Relaxed crystal structures

MnC2H3PO6·2H2O (P21/c), relaxed in r2SCAN+U+rVV10:
{"group": "P2_1/c", "cell": {"a": 5.742, "b": 15.526, "c": 7.801, "beta": 108.91}, "sites": [["Mn", "4e", 0.237, 0.1347, 0.4855], ["H", "4e", 0.0256, 0.7256, 0.7605], ["H", "4e", 0.0472, 0.5714, 0.8225], ["H", "4e", 0.2199, 0.6301, 0.9748], ["H", "4e", 0.2195, 0.6936, 0.5007], ["H", "4e", 0.2742, 0.0708, 0.9955], ["H", "4e", 0.4596, 0.5213, 0.1512], ["H", "4e", 0.445, 0.5531, 0.7108], ["C", "4e", 0.1394, 0.5731, 0.3596], ["C", "4e", 0.2086, 0.6677, 0.3677], ["P", "4e", 0.4876, 0.1792, 0.1641], ["O", "4e", 0.0201, 0.0446, 0.2811], ["O", "4e", 0.0342, 0.7138, 0.2242], ["O", "4e", 0.0567, 0.6282, 0.8808], ["O", "4e", 0.258, 0.5284, 0.4933], ["O", "4e", 0.2869, 0.1363, 0.0005], ["O", "4e", 0.4351, 0.2264, 0.666], ["O", "4e", 0.4576, 0.0415, 0.6626], ["O", "4e", 0.4889, 0.6327, 0.1585]]}

MnCH3PO3·H2O (Pmn21), relaxed in r2SCAN+U+rVV10:
{"group": "Pmn2_1", "cell": {"a": 5.789, "b": 8.58, "c": 4.824}, "sites": [["Mn", "2a", 0, 0.9716, 0], ["P", "2a", 0, 0.2011, 0.4369], ["O", "2a", 0, 0.1749, 0.7472], ["O", "4b", 0.2133, 0.1276, 0.292], ["O", "2a", 0, 0.7895, 0.3258], ["C", "2a", 0, 0.4055, 0.3655], ["H", "2a", 0, 0.4235, 0.1416], ["H", "4b", 0.1532, 0.4599, 0.4546], ["H", "4b", 0.1338, 0.7957, 0.448]]}

MnHPO3·H2O (Cc), relaxed in r2SCAN+U+rVV10:
{"group": "Cc", "cell": {"a": 4.888, "b": 13.074, "c": 5.769, "beta": 92.5}, "sites": [["Mn", "4a", 0, 0.2322, 0], ["P", "4a", 0.4385, 0.3808, -0.0063], ["O", "4a", 0.744, 0.3629, -0.0001], ["O", "4a", 0.2977, 0.3329, 0.2029], ["O", "4a", 0.288, 0.3375, 0.7735], ["O", "4a", 0.319, 0.1141, -0.0076], ["H", "4a", 0.3901, 0.4863, -0.0011], ["H", "4a", 0.4723, 0.1176, 0.1064], ["H", "4a", 0.3962, 0.1066, 0.841]]}

MnH4P2O6 (C2/c), relaxed in r2SCAN+U+rVV10:
{"group": "C2/c", "cell": {"a": 16.029, "b": 5.313, "c": 6.376, "beta": 89.27}, "sites": [["Mn", "4e", 0, 0.8415, 0.25], ["P", "8f", 0.1287, 0.3191, 0.3616], ["O", "8f", 0.0594, 0.1417, 0.4315], ["O", "8f", 0.1003, 0.5899, 0.3331], ["O", "8f", 0.1756, 0.2115, 0.163], ["H", "8f", 0.1917, 0.3138, 0.5093], ["H", "8f", 0.1495, 0.2567, 0.0273]]}

Mn(H2PO3)(H2PO2) (Cc), relaxed in r2SCAN+U+rVV10:
{"group": "Cc", "cell": {"a": 15.695, "b": 5.342, "c": 6.385, "beta": 77.04}, "sites": [["Mn", "4a", 0, 0.8409, 0.25], ["P", "4a", 0.1361, 0.315, 0.2856], ["P", "4a", 0.8712, 0.3194, 0.2287], ["O", "4a", 0.0635, 0.1427, 0.3989], ["O", "4a", 0.1082, 0.587, 0.2743], ["O", "4a", 0.1798, 0.2081, 0.058], ["O", "4a", 0.9379, 0.1371, 0.0997], ["O", "4a", 0.9002, 0.5869, 0.2399], ["H", "4a", 0.2059, 0.3045, 0.3877], ["H", "4a", 0.1508, 0.265, 0.9409], ["H", "4a", 0.7955, 0.3155, 0.1447], ["H", "4a", 0.8448, 0.2191, 0.4362]]}

MnP4O11 (Cmme), relaxed in r2SCAN+U+rVV10:
{"group": "Cmme", "cell": {"a": 8.878, "b": 11.864, "c": 9.164}, "sites": [["Mn", "4c", 0, 0, 0], ["P", "8l", 0.25, 0, 0.2433], ["P", "8m", 0, 0.1305, 0.3011], ["O", "4g", 0, 0.25, 0.3817], ["O", "8m", 0, 0.1395, 0.1417], ["O", "16o", 0.1441, 0.0699, 0.3636], ["O", "16o", 0.1529, 0.0799, 0.8365]]}

Mn(H2PO4)2 (C2/c), relaxed in r2SCAN+U+rVV10:
{"group": "C2/c", "cell": {"a": 16.466, "b": 5.259, "c": 6.784, "beta": 105.24}, "sites": [["Mn", "4e", 0, 0.1397, 0.25], ["H", "8f", 0.1368, 0.2619, 0.0528], ["H", "8f", 0.1833, 0.2819, 0.4849], ["P", "8f", 0.1222, 0.3235, 0.7227], ["O", "8f", 0.0472, 0.1794, 0.5924], ["O", "8f", 0.1045, 0.3936, 0.2437], ["O", "8f", 0.1532, 0.1894, 0.9338], ["O", "8f", 0.2006, 0.292, 0.6342]]}

Mn4H17P9O23 (P1), relaxed in r2SCAN+U+rVV10:
{"group": "P1", "cell": {"a": 8.393, "b": 8.402, "c": 9.181, "alpha": 100.07, "beta": 96.27, "gamma": 78.96}, "sites": [["Mn", "1a", 0.546, 0.704, 0], ["Mn", "1a", 0.0407, 0.2163, 0.0038], ["Mn", "1a", 0.4489, 0.3061, 0.0054], ["Mn", "1a", 0.9492, 0.8076, 0.0071], ["P", "1a", 0.3415, 0.051, 0.2146], ["P", "1a", 0.4104, 0.1768, 0.4346], ["P", "1a", 0.2839, 0.6363, 0.2272], ["P", "1a", 0.8563, 0.5688, 0.2321], ["P", "1a", 0.7872, 0.1378, 0.2307], ["P", "1a", 0.6375, 0.9475, 0.7792], ["P", "1a", 0.7052, 0.3787, 0.776], ["P", "1a", 0.1351, 0.4504, 0.7784], ["P", "1a", 0.2035, 0.8796, 0.7785], ["O", "1a", 0.2923, 0.173, 0.1055], ["O", "1a", 0.4059, 0.565, 0.1112], ["O", "1a", 0.7942, 0.6625, 0.1039], ["O", "1a", 0.9088, 0.0705, 0.114], ["O", "1a", 0.6993, 0.8492, 0.9043], ["O", "1a", 0.5895, 0.447, 0.8972], ["O", "1a", 0.196, 0.3503, 0.9024], ["O", "1a", 0.0918, 0.9519, 0.9019], ["O", "1a", 0.4791, 0.9089, 0.1692], ["O", "1a", 0.1271, 0.733, 0.17], ["O", "1a", 0.9764, 0.4109, 0.1884], ["O", "1a", 0.637, 0.2512, 0.1772], ["O", "1a", 0.5169, 0.104, 0.8259], ["O", "1a", 0.8587, 0.2661, 0.8266], ["O", "1a", 0.016, 0.6075, 0.8246], ["O", "1a", 0.3566, 0.7648, 0.826], ["O", "1a", 0.2529, 0.4958, 0.3079], ["O", "1a", 0.7109, 0.5378, 0.311], ["O", "1a", 0.7453, 0.9928, 0.297], ["O", "1a", 0.7829, -0.0191, 0.7024], ["O", "1a", 0.7435, 0.5219, 0.7048], ["O", "1a", 0.2819, 0.4818, 0.7023], ["O", "1a", 0.2438, 0.0204, 0.7044], ["H", "1a", 0.3603, 0.7333, 0.3432], ["H", "1a", 0.9297, 0.6693, 0.3463], ["H", "1a", 0.8645, 0.223, 0.3542], ["H", "1a", 0.5636, 0.8488, 0.6637], ["H", "1a", 0.6244, 0.2918, 0.6567], ["H", "1a", 0.06, 0.3534, 0.6621], ["H", "1a", 0.1182, 0.7949, 0.6609], ["H", "1a", 0.1542, 0.4499, 0.2634], ["H", "1a", 0.6629, 0.441, 0.2616], ["H", "1a", 0.6477, 0.9482, 0.245], ["H", "1a", 0.8278, 0.0807, 0.7502], ["H", "1a", 0.841, 0.5693, 0.7521], ["H", "1a", 0.3265, 0.5823, 0.7493], ["H", "1a", 0.3411, 0.067, 0.7533], ["H", "1a", 0.2024, 0.9855, 0.2259], ["H", "1a", 0.4133, 1.0288, 0.4909], ["H", "1a", 0.244, 0.2349, 0.46]]}

Mn3H13P7O17 (P1), relaxed in r2SCAN+U+rVV10:
{"group": "P1", "cell": {"a": 12.487, "b": 8.389, "c": 10.181, "alpha": 91.14, "beta": 98.27, "gamma": 81.71}, "sites": [["Mn", "1a", 0.197, 0.447, 0], ["Mn", "1a", 0.5269, 0.7749, 0.0006], ["Mn", "1a", 0.8577, 0.1145, 0.0002], ["Mn", "1a", 0.7988, 0.552, 0.0044], ["Mn", "1a", 0.4617, 0.2143, 0.0039], ["Mn", "1a", 0.1311, 0.8857, 0.0026], ["P", "1a", 0.0108, 0.3335, 0.2], ["P", "1a", 0.9723, 0.4272, 0.3942], ["P", "1a", 0.1478, 0.3735, 0.4839], ["P", "1a", 0.3396, 0.6782, 0.2045], ["P", "1a", 0.6716, 0.0108, 0.203], ["P", "1a", 0.6247, 0.4656, 0.2052], ["P", "1a", 0.9597, 0.805, 0.2025], ["P", "1a", 0.2943, 0.1278, 0.1999], ["P", "1a", 0.9849, 0.655, 0.8022], ["P", "1a", 0.6482, 0.3242, 0.804], ["P", "1a", 0.3194, 0.9799, 0.8012], ["P", "1a", 0.3664, 0.5306, 0.7997], ["P", "1a", 0.0319, 0.1991, 0.7981], ["P", "1a", 0.6959, 0.8631, 0.7975], ["O", "1a", 0.9069, 0.3351, 0.1001], ["O", "1a", 0.2481, 0.665, 0.0908], ["O", "1a", 0.5804, -0.0018, 0.0891], ["O", "1a", 0.649, 0.571, 0.0964], ["O", "1a", 0.9789, 0.9209, 0.0983], ["O", "1a", 0.3131, 0.2455, 0.0959], ["O", "1a", 0.0967, 0.4254, 0.1553], ["O", "1a", 0.4359, 0.7483, 0.1641], ["O", "1a", 0.7662, 0.0861, 0.1626], ["O", "1a", 0.5378, 0.3591, 0.1588], ["O", "1a", 0.8724, 0.7001, 0.1544], ["O", "1a", 0.2161, 0.0126, 0.1492], ["O", "1a", 0.3765, 0.5118, 0.2775], ["O", "1a", 0.7111, 0.844, 0.2737], ["O", "1a", 0.733, 0.3662, 0.2757], ["O", "1a", 0.071, 0.7045, 0.2614], ["O", "1a", 0.4083, 0.0387, 0.2661], ["O", "1a", 0.078, 0.6647, 0.9144], ["O", "1a", 0.7491, 0.3307, 0.9063], ["O", "1a", 0.4114, 0.991, 0.9146], ["O", "1a", 0.3447, 0.4147, 0.9028], ["O", "1a", 0.0077, 0.0944, 0.9069], ["O", "1a", 0.6775, 0.7479, 0.9025], ["O", "1a", 0.891, 0.5785, 0.8428], ["O", "1a", 0.5586, 0.241, 0.8471], ["O", "1a", 0.223, 0.9084, 0.84], ["O", "1a", 0.447, 0.6422, 0.8504], ["O", "1a", 0.1186, 0.3059, 0.8447], ["O", "1a", 0.7811, 0.9725, 0.8446], ["O", "1a", 0.9454, 0.8235, 0.7345], ["O", "1a", 0.2824, 0.1483, 0.7322], ["O", "1a", 0.2539, 0.6229, 0.7319], ["O", "1a", 0.9238, 0.298, 0.7259], ["O", "1a", 0.5849, 0.9608, 0.734], ["H", "1a", 0.2985, 0.7714, 0.3056], ["H", "1a", 0.63, 0.1017, 0.305], ["H", "1a", 0.5923, 0.5631, 0.3088], ["H", "1a", 0.9298, 0.8926, 0.3127], ["H", "1a", 0.258, 0.2167, 0.3059], ["H", "1a", 0.4293, 0.4372, 0.2332], ["H", "1a", 0.7666, 0.7728, 0.2303], ["H", "1a", 0.7557, 0.2622, 0.2308], ["H", "1a", 0.0882, 0.5977, 0.2162], ["H", "1a", 0.4282, 0.9297, 0.2285], ["H", "1a", 0.0246, 0.567, 0.6977], ["H", "1a", 0.68, 0.2457, 0.6894], ["H", "1a", 0.3598, 0.8896, 0.6982], ["H", "1a", 0.4014, 0.4402, 0.693], ["H", "1a", 0.0653, 0.1014, 0.6948], ["H", "1a", 0.7285, 0.7739, 0.6892], ["H", "1a", 0.8891, 0.894, 0.7773], ["H", "1a", 0.2298, 0.2218, 0.7775], ["H", "1a", 0.2325, 0.7297, 0.7731], ["H", "1a", 0.9005, 0.4016, 0.7708], ["H", "1a", 0.5653, 0.0665, 0.7782], ["H", "1a", 0.6056, 0.4828, 0.7643], ["H", "1a", 0.0577, 0.1714, 0.2197], ["H", "1a", 0.9468, 0.2735, 0.4252], ["H", "1a", 0.165, 0.5359, 0.4734], ["H", "1a", 0.1233, 0.3941, 0.6151]]}

Mn3H13P7O17 (P1), relaxed in r2SCAN+U+rVV10:
{"group": "P1", "cell": {"a": 12.487, "b": 8.383, "c": 11.783, "alpha": 105.77, "beta": 122.82, "gamma": 81.51}, "sites": [["Mn", "1a", 0.197, 0.447, 0], ["Mn", "1a", 0.5299, 0.7822, 0.0063], ["Mn", "1a", 0.8617, 0.1155, 0.0021], ["Mn", "1a", 0.8035, 0.5571, 0.0075], ["Mn", "1a", 0.4663, 0.2195, 0.0091], ["Mn", "1a", 0.1342, 0.8871, 0.0021], ["P", "1a", 0.0921, 0.3908, 0.2097], ["P", "1a", 0.1277, 0.5404, 0.4119], ["P", "1a", 0.3381, 0.5014, 0.5128], ["P", "1a", 0.4204, 0.7403, 0.2167], ["P", "1a", 0.7537, 0.0731, 0.2161], ["P", "1a", 0.7073, 0.5296, 0.2174], ["P", "1a", 0.0421, 0.8657, 0.2146], ["P", "1a", 0.3741, 0.1878, 0.2123], ["P", "1a", 0.9099, 0.5964, 0.793], ["P", "1a", 0.5763, 0.2769, 0.804], ["P", "1a", 0.2426, 0.9271, 0.791], ["P", "1a", 0.2913, 0.4767, 0.7965], ["P", "1a", 0.9541, 0.1406, 0.7886], ["P", "1a", 0.6206, 0.8089, 0.7908], ["O", "1a", 0.9491, 0.3658, 0.1067], ["O", "1a", 0.2856, 0.6923, 0.0963], ["O", "1a", 0.6172, 0.0286, 0.0988], ["O", "1a", 0.6883, 0.6039, 0.1032], ["O", "1a", 0.0212, 0.9507, 0.1056], ["O", "1a", 0.3543, 0.2773, 0.1057], ["O", "1a", 0.1602, 0.4702, 0.1634], ["O", "1a", 0.502, 0.8006, 0.1767], ["O", "1a", 0.8311, 0.1346, 0.1714], ["O", "1a", 0.6024, 0.4103, 0.1695], ["O", "1a", 0.9356, 0.7476, 0.1642], ["O", "1a", 0.2764, 0.0568, 0.1568], ["O", "1a", 0.4867, 0.5958, 0.2943], ["O", "1a", 0.8209, 0.9263, 0.2898], ["O", "1a", 0.8429, 0.449, 0.2888], ["O", "1a", 0.1761, 0.7809, 0.2765], ["O", "1a", 0.5143, 0.1195, 0.2851], ["O", "1a", 0.0468, 0.64, 0.9099], ["O", "1a", 0.7181, 0.3062, 0.9087], ["O", "1a", 0.3783, 0.9732, 0.9101], ["O", "1a", 0.3068, 0.3862, 0.9002], ["O", "1a", 0.9753, 0.0672, 0.904], ["O", "1a", 0.6408, 0.7245, 0.9], ["O", "1a", 0.8325, 0.5353, 0.8378], ["O", "1a", 0.5045, 0.2009, 0.8475], ["O", "1a", 0.1621, 0.8653, 0.8316], ["O", "1a", 0.3903, 0.6066, 0.855], ["O", "1a", 0.0581, 0.261, 0.8354], ["O", "1a", 0.7259, 0.9286, 0.8403], ["O", "1a", 0.8435, 0.744, 0.7201], ["O", "1a", 0.1761, 0.0724, 0.7149], ["O", "1a", 0.1517, 0.5467, 0.7202], ["O", "1a", 0.8175, 0.2188, 0.7171], ["O", "1a", 0.486, 0.8923, 0.7246], ["H", "1a", 0.4162, 0.8623, 0.3215], ["H", "1a", 0.7533, 0.1947, 0.3234], ["H", "1a", 0.7166, 0.6568, 0.3268], ["H", "1a", 0.0551, 0.9855, 0.3299], ["H", "1a", 0.376, 0.3064, 0.3222], ["H", "1a", 0.5235, 0.5088, 0.2488], ["H", "1a", 0.8599, 0.8429, 0.2446], ["H", "1a", 0.8472, 0.3316, 0.2418], ["H", "1a", 0.1756, 0.6615, 0.2283], ["H", "1a", 0.5207, 0.9992, 0.2467], ["H", "1a", 0.9093, 0.4753, 0.685], ["H", "1a", 0.5582, 0.1736, 0.6789], ["H", "1a", 0.2451, 0.806, 0.6847], ["H", "1a", 0.2914, 0.3578, 0.6871], ["H", "1a", 0.9453, 0.0131, 0.6796], ["H", "1a", 0.6099, 0.6874, 0.6772], ["H", "1a", 0.8054, 0.8288, 0.7658], ["H", "1a", 0.1391, 0.1594, 0.7602], ["H", "1a", 0.1448, 0.6663, 0.7606], ["H", "1a", 0.8126, 0.336, 0.7634], ["H", "1a", 0.4846, 0.0105, 0.7732], ["H", "1a", 0.5214, 0.4294, 0.7734], ["H", "1a", 0.1458, 0.2334, 0.2289], ["H", "1a", 0.1053, 0.3982, 0.44], ["H", "1a", 0.3529, 0.6216, 0.4577], ["H", "1a", 0.3652, 0.6164, 0.6382]]}

Mn3H13P7O17 (P1), relaxed in r2SCAN+U+rVV10:
{"group": "P1", "cell": {"a": 12.481, "b": 8.435, "c": 9.946, "alpha": 93.76, "beta": 68.04, "gamma": 81.28}, "sites": [["Mn", "1a", 0.197, 0.447, 0], ["Mn", "1a", 0.5239, 0.7777, 0.0048], ["Mn", "1a", 0.8619, 0.1123, -0.0018], ["Mn", "1a", 0.7992, 0.5543, 0.003], ["Mn", "1a", 0.4568, 0.2146, 0.0091], ["Mn", "1a", 0.1345, 0.8818, -0.0008], ["P", "1a", 0.9321, 0.3498, 0.2058], ["P", "1a", 0.8061, 0.3794, 0.4339], ["P", "1a", 0.7094, 0.6335, 0.4839], ["P", "1a", 0.2449, 0.7125, 0.2273], ["P", "1a", 0.579, 0.0431, 0.2232], ["P", "1a", 0.5333, 0.4981, 0.2234], ["P", "1a", 0.87, 0.8389, 0.221], ["P", "1a", 0.2012, 0.1573, 0.2253], ["P", "1a", 0.0802, 0.6186, 0.7779], ["P", "1a", 0.7368, 0.2894, 0.7922], ["P", "1a", 0.4124, 0.9485, 0.7776], ["P", "1a", 0.4573, 0.4949, 0.7846], ["P", "1a", 0.1268, 0.165, 0.7747], ["P", "1a", 0.7907, 0.8328, 0.7777], ["O", "1a", 0.8667, 0.3525, 0.1034], ["O", "1a", 0.2103, 0.6783, 0.0984], ["O", "1a", 0.5354, 0.0136, 0.1018], ["O", "1a", 0.6051, 0.5897, 0.1055], ["O", "1a", 0.9387, 0.9377, 0.1075], ["O", "1a", 0.2659, 0.2637, 0.1165], ["O", "1a", 0.0265, 0.454, 0.172], ["O", "1a", 0.3583, 0.7787, 0.1874], ["O", "1a", 0.6929, 0.1091, 0.1734], ["O", "1a", 0.4664, 0.3869, 0.1735], ["O", "1a", 0.8075, 0.7272, 0.1628], ["O", "1a", 0.1551, 0.0298, 0.1616], ["O", "1a", 0.2488, 0.5591, 0.3084], ["O", "1a", 0.5887, 0.887, 0.2984], ["O", "1a", 0.6142, 0.4058, 0.293], ["O", "1a", 0.9531, 0.7487, 0.2879], ["O", "1a", 0.2814, 0.0831, 0.3042], ["O", "1a", 0.1204, 0.6477, 0.9026], ["O", "1a", 0.79, 0.3153, 0.9045], ["O", "1a", 0.4498, 0.9802, 0.9043], ["O", "1a", 0.387, 0.3934, 0.894], ["O", "1a", 0.0549, 0.0752, 0.8939], ["O", "1a", 0.7229, 0.7334, 0.8906], ["O", "1a", 0.9665, 0.5519, 0.823], ["O", "1a", 0.6266, 0.2162, 0.8405], ["O", "1a", 0.2997, 0.8809, 0.8184], ["O", "1a", 0.5081, 0.6167, 0.8476], ["O", "1a", 0.1908, 0.2793, 0.8271], ["O", "1a", 0.8558, 0.9446, 0.8309], ["O", "1a", 0.0726, 0.7748, 0.7021], ["O", "1a", 0.4077, 0.1024, 0.6978], ["O", "1a", 0.3799, 0.5748, 0.704], ["O", "1a", 0.0476, 0.2522, 0.7001], ["O", "1a", 0.7088, 0.9257, 0.7103], ["H", "1a", 0.154, 0.8197, 0.3377], ["H", "1a", 0.4925, 0.1509, 0.3381], ["H", "1a", 0.4544, 0.609, 0.3421], ["H", "1a", 0.7871, 0.9452, 0.3403], ["H", "1a", 0.1092, 0.2588, 0.3408], ["H", "1a", 0.322, 0.4771, 0.2592], ["H", "1a", 0.6658, 0.8117, 0.2492], ["H", "1a", 0.6535, 0.2926, 0.2442], ["H", "1a", 0.9859, 0.6319, 0.2445], ["H", "1a", 0.3193, 0.9677, 0.2637], ["H", "1a", 0.1685, 0.5119, 0.664], ["H", "1a", 0.8217, 0.1892, 0.6683], ["H", "1a", 0.5025, 0.8413, 0.6659], ["H", "1a", 0.5461, 0.3886, 0.6701], ["H", "1a", 0.2082, 0.0534, 0.6587], ["H", "1a", 0.8729, 0.7281, 0.6561], ["H", "1a", 0.9974, 0.8537, 0.7512], ["H", "1a", 0.3347, 0.1852, 0.7469], ["H", "1a", 0.3412, 0.6893, 0.7456], ["H", "1a", 1.0071, 0.3647, 0.7479], ["H", "1a", 0.6666, 0.0366, 0.7632], ["H", "1a", 0.713, 0.4397, 0.7461], ["H", "1a", 0.9876, 0.1893, 0.195], ["H", "1a", 0.8937, 0.4117, 0.486], ["H", "1a", 0.6883, 0.6314, 0.6339], ["H", "1a", 0.601, 0.5867, 0.5024]]}
